Relaxed structures from a DFT study of H at the Σ11 (332)[1-10] symmetric tilt grain boundary in bcc Mo

They can include metastable forms and reference structures, such as a clean host or a free molecule. Learned potentials proposed many of the starting structures, and made any amorphous part.

A periodic cell (HMo152), relaxed in r2SCAN with the first 24 atoms held:
153
Lattice="8.9117 5.225 0 -8.9117 5.225 0 0 0 25.9668" pbc="T T T"
Mo 0 1.098 0.653
Mo -4.456 6.323 0.653
Mo 0 6.323 0.653
Mo 4.456 6.323 0.653
Mo -6.684 4.911 0.96
Mo -2.228 4.911 0.96
Mo 2.228 4.911 0.96
Mo 6.684 4.911 0.96
Mo -4.456 3.46 1.868
Mo 0 3.46 1.868
Mo 4.456 3.46 1.868
Mo 0 8.685 1.868
Mo 0 0.848 24.099
Mo -4.456 6.073 24.099
Mo 0 6.073 24.099
Mo 4.456 6.073 24.099
Mo -2.228 2.299 25.007
Mo 2.228 2.299 25.007
Mo -2.228 7.524 25.007
Mo 2.228 7.524 25.007
Mo -4.456 3.711 25.314
Mo 0 3.711 25.314
Mo 4.456 3.711 25.314
Mo 0 8.936 25.314
Mo -2.23 2.032 2.453
Mo 2.226 2.032 2.452
Mo -2.23 7.257 2.453
Mo 2.226 7.257 2.451
Mo -0.002 0.589 3.147
Mo -4.458 5.814 3.147
Mo -0.002 5.814 3.147
Mo 4.454 5.814 3.147
Mo -6.686 4.406 3.782
Mo -2.23 4.406 3.782
Mo 2.226 4.406 3.782
Mo 6.681 4.406 3.782
Mo -4.459 2.975 4.491
Mo -0.003 2.975 4.491
Mo 4.451 2.975 4.49
Mo -0.003 8.2 4.49
Mo -2.23 1.553 5.138
Mo 2.226 1.553 5.138
Mo -2.23 6.777 5.137
Mo 2.226 6.777 5.138
Mo -0.004 0.124 5.816
Mo -4.459 5.348 5.816
Mo -0.004 5.349 5.816
Mo 4.453 5.349 5.815
Mo -6.687 3.924 6.488
Mo -2.231 3.923 6.487
Mo 2.225 3.924 6.488
Mo 6.68 3.924 6.486
Mo -0.002 2.498 7.159
Mo -4.459 7.724 7.158
Mo -0.002 7.724 7.159
Mo 4.453 7.723 7.159
Mo -6.689 6.294 7.835
Mo -2.233 6.295 7.837
Mo 2.224 6.295 7.835
Mo 6.679 6.296 7.837
Mo -4.458 4.873 8.484
Mo -0.003 4.872 8.485
Mo 4.452 4.874 8.485
Mo -0.004 10.099 8.485
Mo -2.23 3.441 9.194
Mo 2.222 3.441 9.193
Mo -2.234 8.667 9.189
Mo 2.226 8.666 9.193
Mo -0.003 2.033 9.83
Mo -4.468 7.257 9.823
Mo 0.001 7.256 9.823
Mo 4.453 7.26 9.83
Mo -6.687 5.815 10.523
Mo -2.231 5.815 10.515
Mo 2.218 5.819 10.524
Mo 6.679 5.821 10.524
Mo -4.459 4.388 11.111
Mo -0.005 4.389 11.117
Mo 4.439 4.394 11.112
Mo 0 9.616 11.114
Mo -2.26 8.191 11.932
Mo -2.23 2.934 12.02
Mo 2.22 2.934 12.015
Mo 2.225 8.161 12.011
Mo -0.003 1.52 12.329
Mo -4.464 6.746 12.324
Mo 0.004 6.743 12.324
Mo 4.45 6.748 12.331
Mo -4.452 4.125 13.63
Mo 0.006 4.121 13.639
Mo 4.466 4.12 13.634
H -1.375 7.468 13.615
Mo -0.004 9.343 13.641
Mo -6.694 5.524 13.931
Mo 2.246 5.522 13.939
Mo 6.688 5.544 13.945
Mo -2.23 5.531 13.958
Mo 0.004 1.756 14.853
Mo -4.458 6.981 14.858
Mo 0.054 6.962 14.893
Mo 4.464 6.984 14.855
Mo -2.222 3.19 15.438
Mo 2.235 3.186 15.438
Mo 2.241 8.414 15.441
Mo -2.22 8.41 15.456
Mo -4.452 4.634 16.134
Mo 0.012 4.625 16.14
Mo 4.462 4.634 16.134
Mo 0.012 9.858 16.138
Mo -6.68 6.042 16.77
Mo -2.22 6.037 16.778
Mo 2.242 6.039 16.779
Mo 6.69 6.04 16.771
Mo 0.007 2.247 17.479
Mo -4.45 7.472 17.48
Mo 0.013 7.473 17.492
Mo 4.465 7.474 17.479
Mo -2.223 3.669 18.128
Mo 2.235 3.67 18.129
Mo -2.223 8.896 18.126
Mo 2.236 8.897 18.131
Mo -4.449 5.1 18.805
Mo 0.008 5.099 18.808
Mo 4.464 5.099 18.806
Mo 0.006 10.326 18.806
Mo -6.678 6.526 19.479
Mo -2.223 6.526 19.48
Mo 2.236 6.526 19.481
Mo 6.689 6.526 19.478
Mo -4.451 2.728 20.151
Mo 0.004 2.728 20.151
Mo 4.461 2.728 20.15
Mo 0.003 7.954 20.152
Mo -6.679 4.158 20.828
Mo -2.223 4.157 20.828
Mo 2.233 4.157 20.828
Mo 6.688 4.158 20.829
Mo 0.002 0.357 21.476
Mo -4.454 5.581 21.476
Mo 0.003 5.581 21.477
Mo 4.459 5.581 21.477
Mo -2.225 1.788 22.184
Mo 2.231 1.787 22.184
Mo -2.225 7.012 22.184
Mo 2.232 7.012 22.185
Mo -4.454 3.197 22.819
Mo 0.002 3.197 22.82
Mo 4.457 3.197 22.82
Mo 0.002 8.422 22.82
Mo -6.683 4.643 23.515
Mo -2.227 4.643 23.515
Mo 2.229 4.643 23.515
Mo 6.685 4.643 23.514

A periodic cell (HMo152), relaxed in r2SCAN with the first 24 atoms held:
153
Lattice="8.9117 5.225 0 -8.9117 5.225 0 0 0 25.9668" pbc="T T T"
Mo 0 1.098 0.653
Mo -4.456 6.323 0.653
Mo 0 6.323 0.653
Mo 4.456 6.323 0.653
Mo -6.684 4.911 0.96
Mo -2.228 4.911 0.96
Mo 2.228 4.911 0.96
Mo 6.684 4.911 0.96
Mo -4.456 3.46 1.868
Mo 0 3.46 1.868
Mo 4.456 3.46 1.868
Mo 0 8.685 1.868
Mo 0 0.848 24.099
Mo -4.456 6.073 24.099
Mo 0 6.073 24.099
Mo 4.456 6.073 24.099
Mo -2.228 2.299 25.007
Mo 2.228 2.299 25.007
Mo -2.228 7.524 25.007
Mo 2.228 7.524 25.007
Mo -4.456 3.711 25.314
Mo 0 3.711 25.314
Mo 4.456 3.711 25.314
Mo 0 8.936 25.314
Mo -2.228 2.029 2.453
Mo 2.228 2.029 2.451
Mo -2.228 7.254 2.453
Mo 2.228 7.254 2.451
Mo 0.002 0.586 3.147
Mo -4.454 5.811 3.147
Mo 0.002 5.811 3.147
Mo 4.457 5.811 3.147
Mo -6.682 4.401 3.782
Mo -2.227 4.401 3.782
Mo 2.229 4.401 3.782
Mo 6.685 4.401 3.782
Mo -4.455 2.969 4.489
Mo 0.003 2.969 4.49
Mo 4.457 2.97 4.49
Mo 0.002 8.194 4.49
Mo -2.223 1.545 5.137
Mo 2.233 1.546 5.137
Mo -2.223 6.771 5.138
Mo 2.232 6.771 5.138
Mo 0.003 0.116 5.815
Mo -4.452 5.341 5.815
Mo 0.002 5.342 5.815
Mo 4.459 5.341 5.816
Mo -2.223 3.914 6.485
Mo 2.234 3.914 6.487
Mo -2.223 9.138 6.487
Mo 2.233 9.14 6.487
Mo 0.008 2.489 7.157
Mo -4.449 7.713 7.159
Mo 0.007 7.714 7.16
Mo 4.462 7.714 7.157
Mo -6.676 6.283 7.835
Mo -2.222 6.285 7.839
Mo 2.232 6.283 7.835
Mo 6.69 6.281 7.837
Mo -4.449 4.861 8.483
Mo 0.011 4.862 8.483
Mo 4.464 4.86 8.483
Mo 0.009 10.084 8.483
Mo -2.219 3.427 9.186
Mo 2.24 3.428 9.192
Mo -2.219 8.65 9.194
Mo 2.235 8.654 9.194
Mo 0.017 2.015 9.822
Mo -4.448 7.246 9.831
Mo 0.008 7.246 9.832
Mo 4.455 7.242 9.821
Mo -6.676 5.803 10.523
Mo -2.217 5.804 10.522
Mo 2.241 5.803 10.523
Mo 6.694 5.796 10.513
Mo -4.453 4.373 11.105
Mo 0.024 4.371 11.099
Mo 4.467 4.374 11.108
Mo 0.01 9.597 11.11
Mo -2.224 2.918 11.919
Mo 2.234 2.926 12.028
Mo -2.221 8.143 12.033
Mo 2.235 8.146 12.027
Mo 0.01 1.509 12.328
Mo -4.453 6.735 12.328
Mo 0.01 6.727 12.328
Mo 4.465 6.741 12.328
H -2.002 3.806 13.634
Mo -4.447 4.139 13.642
Mo -0.022 4.121 13.639
Mo 4.45 4.136 13.63
Mo -0.001 9.354 13.631
Mo -6.678 5.537 13.943
Mo 2.225 5.541 13.944
Mo 6.686 5.545 13.953
Mo -2.243 5.654 13.993
Mo -0.003 7.002 14.849
Mo 0.004 1.761 14.856
Mo -4.468 7.011 14.851
Mo 4.449 6.998 14.852
Mo 2.219 3.202 15.434
Mo -2.233 8.438 15.443
Mo 2.228 8.426 15.437
Mo -2.235 3.193 15.497
Mo 4.45 4.649 16.135
Mo -4.464 4.652 16.14
Mo 0.004 4.651 16.142
Mo 0.002 9.869 16.136
Mo 6.68 6.048 16.779
Mo -6.689 6.056 16.773
Mo -2.233 6.06 16.78
Mo 2.224 6.056 16.77
Mo 0.003 2.259 17.486
Mo -4.459 7.489 17.478
Mo -0.001 7.488 17.478
Mo 4.449 7.484 17.485
Mo -2.231 3.681 18.135
Mo 2.224 3.684 18.13
Mo -2.231 8.909 18.133
Mo 2.226 8.909 18.13
Mo -4.458 5.111 18.808
Mo -0.002 5.111 18.808
Mo 4.453 5.11 18.806
Mo -0.002 10.335 18.806
Mo -2.23 1.31 19.481
Mo 2.227 1.312 19.48
Mo -2.23 6.538 19.479
Mo 2.225 6.537 19.479
Mo -4.459 2.736 20.152
Mo -0.002 2.737 20.152
Mo 4.453 2.737 20.152
Mo -0.002 7.962 20.151
Mo -6.685 4.164 20.828
Mo -2.229 4.165 20.831
Mo 2.227 4.165 20.828
Mo 6.682 4.165 20.829
Mo -0.002 0.362 21.477
Mo -4.459 5.587 21.476
Mo -0.003 5.587 21.476
Mo 4.453 5.587 21.477
Mo -2.228 1.792 22.185
Mo 2.228 1.792 22.185
Mo -2.228 7.019 22.185
Mo 2.227 7.017 22.185
Mo -4.458 3.2 22.821
Mo -0.001 3.2 22.821
Mo 4.454 3.201 22.82
Mo -0.001 8.425 22.82
Mo -6.685 4.646 23.515
Mo -2.229 4.646 23.513
Mo 2.227 4.646 23.515
Mo 6.682 4.646 23.516

A periodic cell (HMo152), relaxed in r2SCAN with the first 24 atoms held:
153
Lattice="8.9117 5.225 0 -8.9117 5.225 0 0 0 25.9668" pbc="T T T"
Mo 0 1.098 0.653
Mo -4.456 6.323 0.653
Mo 0 6.323 0.653
Mo 4.456 6.323 0.653
Mo -6.684 4.911 0.96
Mo -2.228 4.911 0.96
Mo 2.228 4.911 0.96
Mo 6.684 4.911 0.96
Mo -4.456 3.46 1.868
Mo 0 3.46 1.868
Mo 4.456 3.46 1.868
Mo 0 8.685 1.868
Mo 0 0.848 24.099
Mo -4.456 6.073 24.099
Mo 0 6.073 24.099
Mo 4.456 6.073 24.099
Mo -2.228 2.299 25.007
Mo 2.228 2.299 25.007
Mo -2.228 7.524 25.007
Mo 2.228 7.524 25.007
Mo -4.456 3.711 25.314
Mo 0 3.711 25.314
Mo 4.456 3.711 25.314
Mo 0 8.936 25.314
Mo 2.227 7.248 2.45
Mo -2.229 2.025 2.452
Mo 2.227 2.026 2.451
Mo -2.229 7.25 2.451
Mo -0.001 0.58 3.148
Mo -4.456 5.806 3.149
Mo -0.001 5.806 3.148
Mo 4.456 5.806 3.148
Mo -6.684 4.394 3.781
Mo -2.228 4.394 3.782
Mo 2.228 4.392 3.782
Mo 6.683 4.394 3.782
Mo -4.46 2.961 4.49
Mo -0.001 2.959 4.49
Mo 4.454 2.96 4.489
Mo 0.001 8.185 4.49
Mo -2.226 1.536 5.139
Mo 2.228 1.533 5.138
Mo -2.227 6.761 5.14
Mo 2.228 6.759 5.14
Mo -0.001 0.102 5.815
Mo -4.455 5.328 5.815
Mo -0.003 5.328 5.814
Mo 4.457 5.328 5.815
Mo -2.228 3.898 6.486
Mo 2.228 3.901 6.489
Mo -2.229 9.124 6.486
Mo 2.228 9.124 6.488
Mo 0.003 2.474 7.159
Mo -4.457 7.697 7.158
Mo 0.001 7.696 7.157
Mo 4.458 7.695 7.156
Mo -6.685 6.267 7.838
Mo -2.227 6.263 7.843
Mo 2.228 6.257 7.832
Mo 6.684 6.263 7.841
Mo -4.449 4.844 8.477
Mo -0.001 4.841 8.484
Mo 4.461 4.837 8.484
Mo -0.003 10.07 8.481
Mo -2.223 3.4 9.193
Mo 2.229 3.412 9.19
Mo -2.232 8.623 9.188
Mo 2.224 8.621 9.177
Mo 0 2.002 9.829
Mo -4.456 7.22 9.829
Mo 0.002 7.216 9.818
Mo 4.458 7.205 9.811
Mo -6.688 5.822 10.535
Mo -2.227 5.771 10.542
Mo 2.23 5.774 10.54
Mo 6.691 5.768 10.544
H -6.46 3.963 11.045
Mo -4.45 4.317 11.075
Mo 0.003 4.326 11.09
Mo 4.457 4.32 11.087
Mo -0.015 9.56 11.072
Mo -2.226 2.89 12.041
Mo -2.226 8.114 12.041
Mo 2.232 2.902 12.061
Mo 0.01 1.489 12.338
Mo -4.464 6.708 12.335
Mo -0.004 6.699 12.305
Mo 4.463 6.694 12.304
Mo 2.231 8.036 12.672
Mo -4.464 4.17 13.617
Mo -0.007 4.16 13.625
Mo 4.469 4.161 13.623
Mo 0.024 9.394 13.615
Mo -2.227 5.58 13.995
Mo 2.231 5.576 14.015
Mo 6.692 5.574 13.987
Mo -6.679 5.653 14.038
Mo -0.008 1.813 14.845
Mo -4.442 7.038 14.843
Mo -0.003 7.031 14.829
Mo 4.466 7.031 14.826
Mo -2.235 3.227 15.439
Mo 2.231 3.228 15.442
Mo -2.213 8.454 15.436
Mo 2.234 8.444 15.462
Mo -4.45 4.666 16.142
Mo 0.004 4.668 16.138
Mo 4.461 4.668 16.136
Mo 0.002 9.892 16.142
Mo -6.682 6.077 16.782
Mo -2.223 6.075 16.779
Mo 2.231 6.071 16.777
Mo 6.684 6.075 16.779
Mo 0 2.279 17.478
Mo -4.448 7.505 17.477
Mo 0.005 7.505 17.479
Mo 4.459 7.504 17.479
Mo -2.226 3.702 18.131
Mo 2.23 3.698 18.135
Mo -2.224 8.927 18.131
Mo 2.23 8.925 18.137
Mo -4.453 5.128 18.811
Mo 0.005 5.125 18.808
Mo 4.457 5.124 18.808
Mo 0.003 10.351 18.811
Mo -2.227 1.325 19.481
Mo 2.23 1.329 19.48
Mo 2.231 6.55 19.483
Mo -2.226 6.55 19.48
Mo -4.452 2.748 20.15
Mo 0 2.748 20.152
Mo 4.458 2.749 20.151
Mo -0.002 7.972 20.15
Mo -6.682 4.174 20.829
Mo -2.226 4.174 20.828
Mo 2.229 4.177 20.831
Mo 6.685 4.175 20.828
Mo 0 0.369 21.477
Mo -4.456 5.594 21.477
Mo 0 5.595 21.476
Mo 4.456 5.594 21.477
Mo -2.227 1.799 22.185
Mo 2.23 1.799 22.184
Mo -2.227 7.023 22.184
Mo 2.229 7.025 22.184
Mo -4.455 3.204 22.821
Mo 0 3.205 22.82
Mo 4.456 3.205 22.82
Mo 0 8.43 22.82
Mo -6.685 4.65 23.518
Mo -2.228 4.65 23.515
Mo 2.228 4.649 23.515
Mo 6.684 4.649 23.515

A periodic cell (HMo152), relaxed in r2SCAN with the first 24 atoms held:
153
Lattice="8.9117 5.225 0 -8.9117 5.225 0 0 0 25.9668" pbc="T T T"
Mo 0 1.098 0.653
Mo -4.456 6.323 0.653
Mo 0 6.323 0.653
Mo 4.456 6.323 0.653
Mo -6.684 4.911 0.96
Mo -2.228 4.911 0.96
Mo 2.228 4.911 0.96
Mo 6.684 4.911 0.96
Mo -4.456 3.46 1.868
Mo 0 3.46 1.868
Mo 4.456 3.46 1.868
Mo 0 8.685 1.868
Mo 0 0.848 24.099
Mo -4.456 6.073 24.099
Mo 0 6.073 24.099
Mo 4.456 6.073 24.099
Mo -2.228 2.299 25.007
Mo 2.228 2.299 25.007
Mo -2.228 7.524 25.007
Mo 2.228 7.524 25.007
Mo -4.456 3.711 25.314
Mo 0 3.711 25.314
Mo 4.456 3.711 25.314
Mo 0 8.936 25.314
Mo -2.23 2.039 2.452
Mo 2.226 2.039 2.454
Mo -2.23 7.263 2.45
Mo 2.225 7.263 2.453
Mo -0.003 0.597 3.147
Mo -4.46 5.821 3.146
Mo -0.004 5.822 3.147
Mo 4.452 5.821 3.147
Mo -6.688 4.417 3.783
Mo -2.232 4.419 3.783
Mo 2.224 4.417 3.783
Mo 6.68 4.418 3.783
Mo -4.461 2.988 4.49
Mo -0.005 2.989 4.49
Mo 4.451 2.989 4.491
Mo -0.006 8.213 4.49
Mo -2.232 1.571 5.136
Mo 2.224 1.569 5.138
Mo -2.232 6.795 5.138
Mo 2.225 6.794 5.138
Mo -0.005 0.144 5.818
Mo -4.465 5.367 5.818
Mo -0.004 5.368 5.818
Mo 4.449 5.369 5.816
Mo -6.69 3.947 6.486
Mo -2.233 3.946 6.484
Mo 2.222 3.946 6.487
Mo 6.679 3.952 6.488
Mo -0.007 2.523 7.159
Mo 4.453 7.748 7.159
Mo -4.462 7.75 7.154
Mo -0.006 7.75 7.156
Mo -6.691 6.326 7.837
Mo -2.236 6.325 7.83
Mo 2.219 6.327 7.836
Mo 6.676 6.323 7.833
Mo -4.462 4.904 8.486
Mo -0.008 4.905 8.489
Mo 4.447 4.905 8.489
Mo -0.003 10.13 8.49
Mo -2.233 3.472 9.191
Mo 2.217 3.477 9.187
Mo -2.235 8.703 9.183
Mo 2.223 8.7 9.186
Mo -0.007 2.069 9.832
Mo -4.467 7.294 9.826
Mo -0.009 7.293 9.828
Mo 4.448 7.294 9.829
Mo -2.239 5.846 10.5
Mo -6.685 5.858 10.529
Mo 2.208 5.858 10.527
Mo 6.677 5.857 10.529
Mo -4.475 4.438 11.138
Mo 0.002 4.439 11.149
Mo 4.433 4.444 11.123
Mo 0.004 9.67 11.125
Mo -2.24 2.977 11.943
Mo -2.241 8.286 11.937
Mo 2.211 2.993 11.975
Mo 2.213 8.204 11.969
Mo 4.435 6.786 12.344
Mo 0 1.574 12.355
Mo -4.461 6.802 12.355
Mo -0.032 6.802 12.357
Mo -2.278 5.491 13.257
Mo 4.468 4.1 13.629
Mo -0.011 9.327 13.63
Mo -4.465 4.086 13.652
Mo -0.026 4.096 13.667
Mo -6.685 5.497 13.915
Mo 2.226 5.488 13.913
Mo 6.69 5.511 13.906
Mo 0.009 1.704 14.891
Mo -4.462 6.936 14.894
Mo 0.03 6.934 14.902
Mo 4.468 6.93 14.879
H -1.415 4.974 14.984
Mo -2.23 3.155 15.433
Mo 2.241 3.15 15.422
Mo -2.218 8.348 15.404
Mo 2.231 8.375 15.422
Mo -4.45 4.603 16.149
Mo 4.473 4.597 16.135
Mo -0.001 9.82 16.136
Mo 0.062 4.583 16.203
Mo -6.682 6.005 16.78
Mo -2.216 6.006 16.767
Mo 2.257 6.01 16.785
Mo 6.693 6.002 16.773
Mo 0.014 2.213 17.488
Mo -4.446 7.445 17.48
Mo 0.016 7.447 17.487
Mo 4.467 7.446 17.481
Mo -2.218 3.637 18.136
Mo 2.249 3.64 18.134
Mo -2.219 8.863 18.124
Mo 2.236 8.87 18.123
Mo -4.446 5.075 18.807
Mo 0.017 5.076 18.821
Mo 4.472 5.076 18.807
Mo 0.006 10.299 18.808
Mo -6.676 6.503 19.481
Mo -2.22 6.504 19.474
Mo 2.241 6.504 19.484
Mo 6.693 6.505 19.477
Mo -4.45 2.71 20.153
Mo 0.011 2.708 20.155
Mo 4.465 2.707 20.152
Mo 0.009 7.934 20.152
Mo -6.676 4.141 20.827
Mo -2.221 4.142 20.828
Mo 2.239 4.141 20.829
Mo 6.691 4.137 20.827
Mo 0.004 0.341 21.478
Mo -4.448 5.569 21.477
Mo 0.001 5.569 21.478
Mo 4.463 5.567 21.477
Mo -2.222 1.774 22.183
Mo 2.233 1.775 22.186
Mo -2.222 7.003 22.184
Mo 2.233 7.002 22.186
Mo -4.453 3.19 22.819
Mo 0.004 3.189 22.82
Mo 4.46 3.189 22.819
Mo 0.003 8.415 22.818
Mo -6.682 4.637 23.516
Mo -2.227 4.635 23.517
Mo 2.231 4.636 23.516
Mo 6.685 4.637 23.518

A periodic cell (HMo152), relaxed in r2SCAN with the first 24 atoms held:
153
Lattice="8.9117 5.225 0 -8.9117 5.225 0 0 0 25.9668" pbc="T T T"
Mo 0 1.098 0.653
Mo -4.456 6.323 0.653
Mo 0 6.323 0.653
Mo 4.456 6.323 0.653
Mo -6.684 4.911 0.96
Mo -2.228 4.911 0.96
Mo 2.228 4.911 0.96
Mo 6.684 4.911 0.96
Mo -4.456 3.46 1.868
Mo 0 3.46 1.868
Mo 4.456 3.46 1.868
Mo 0 8.685 1.868
Mo 0 0.848 24.099
Mo -4.456 6.073 24.099
Mo 0 6.073 24.099
Mo 4.456 6.073 24.099
Mo -2.228 2.299 25.007
Mo 2.228 2.299 25.007
Mo -2.228 7.524 25.007
Mo 2.228 7.524 25.007
Mo -4.456 3.711 25.314
Mo 0 3.711 25.314
Mo 4.456 3.711 25.314
Mo 0 8.936 25.314
Mo -2.229 2.002 2.446
Mo 2.228 2.003 2.441
Mo -2.229 7.227 2.445
Mo 2.227 7.226 2.445
Mo 0.003 0.557 3.155
Mo -4.459 5.782 3.155
Mo 0.001 5.781 3.152
Mo 4.456 5.781 3.153
Mo -6.683 4.358 3.788
Mo -2.226 4.358 3.788
Mo 2.229 4.355 3.784
Mo 6.686 4.357 3.787
Mo -4.456 2.919 4.486
Mo -0.001 2.915 4.486
Mo 4.456 2.916 4.487
Mo -0.002 8.143 4.486
Mo -2.226 1.48 5.146
Mo 2.23 1.481 5.149
Mo -2.226 6.704 5.144
Mo 2.23 6.71 5.146
Mo 0.003 0.042 5.82
Mo -4.456 5.268 5.82
Mo 0.003 5.27 5.816
Mo 4.457 5.27 5.816
Mo -2.23 3.83 6.494
Mo 2.229 3.836 6.487
Mo -2.224 9.055 6.496
Mo 2.228 9.051 6.487
Mo -0.001 2.397 7.147
Mo -4.449 7.623 7.148
Mo -0.001 7.617 7.153
Mo 4.462 7.62 7.154
Mo -6.681 6.172 7.847
Mo -2.227 6.171 7.848
Mo 2.23 6.189 7.846
Mo 6.688 6.172 7.85
Mo -4.464 4.751 8.482
Mo 0.004 4.755 8.483
Mo 4.458 4.761 8.483
Mo 0.009 9.969 8.48
Mo -2.216 3.303 9.198
Mo 2.233 3.362 9.184
Mo -2.238 8.525 9.198
Mo 2.229 8.521 9.215
H 2.077 1.495 9.735
Mo 0.013 1.85 9.78
Mo -4.456 7.086 9.771
Mo 0 7.065 9.777
Mo 4.461 7.067 9.776
Mo -2.227 5.633 10.627
Mo 6.685 5.632 10.632
Mo 2.229 5.63 10.664
Mo -4.412 4.144 10.974
Mo 0.007 4.181 11.004
Mo 4.451 4.18 11.004
Mo -0.041 9.367 10.976
Mo -6.68 5.408 11.336
Mo 0.031 1.503 12.295
Mo -4.487 6.73 12.287
Mo -0.012 6.711 12.296
Mo 4.469 6.711 12.295
Mo -2.216 2.873 12.589
Mo -2.231 8.1 12.596
Mo 2.232 8.119 12.622
Mo 2.23 2.986 12.662
Mo -4.458 4.317 13.513
Mo -0.005 4.318 13.537
Mo 4.47 4.318 13.537
Mo 0.01 9.541 13.514
Mo -6.681 5.732 14.132
Mo -2.241 5.732 14.085
Mo 2.231 5.739 14.099
Mo 6.703 5.735 14.086
Mo -0.002 1.943 14.808
Mo -4.449 7.166 14.806
Mo 0.005 7.169 14.797
Mo 4.458 7.17 14.795
Mo -2.229 3.341 15.44
Mo -2.221 8.565 15.439
Mo 2.232 8.56 15.444
Mo 2.231 3.342 15.45
Mo -4.452 4.764 16.14
Mo -0.002 4.764 16.139
Mo 4.464 4.765 16.138
Mo 0.003 9.99 16.141
Mo -6.681 6.173 16.797
Mo -2.226 6.175 16.786
Mo 2.23 6.173 16.791
Mo 6.686 6.175 16.787
Mo 0.002 2.371 17.478
Mo -4.453 7.596 17.477
Mo 0.003 7.593 17.471
Mo 4.458 7.593 17.471
Mo -2.227 3.781 18.137
Mo 2.23 3.785 18.137
Mo -2.226 9.006 18.136
Mo 2.23 9.006 18.14
Mo -4.452 5.199 18.809
Mo 0 5.201 18.812
Mo 4.458 5.201 18.811
Mo -0.002 10.423 18.809
Mo -2.228 1.393 19.485
Mo 2.228 1.392 19.487
Mo -2.227 6.617 19.485
Mo 2.228 6.62 19.487
Mo -4.456 2.803 20.151
Mo -0.001 2.803 20.15
Mo 4.456 2.803 20.15
Mo -0.001 8.028 20.151
Mo -6.684 4.226 20.832
Mo -2.228 4.225 20.832
Mo 2.228 4.225 20.831
Mo 6.683 4.225 20.831
Mo -0.001 0.409 21.482
Mo -4.457 5.634 21.482
Mo -0.002 5.634 21.48
Mo 4.455 5.634 21.48
Mo -2.228 1.833 22.184
Mo 2.228 1.834 22.185
Mo -2.228 7.058 22.184
Mo 2.227 7.058 22.185
Mo -4.456 3.229 22.821
Mo 0 3.229 22.822
Mo 4.455 3.229 22.822
Mo -0.001 8.454 22.822
Mo -6.685 4.666 23.517
Mo -2.229 4.667 23.515
Mo 2.227 4.667 23.514
Mo 6.683 4.667 23.516
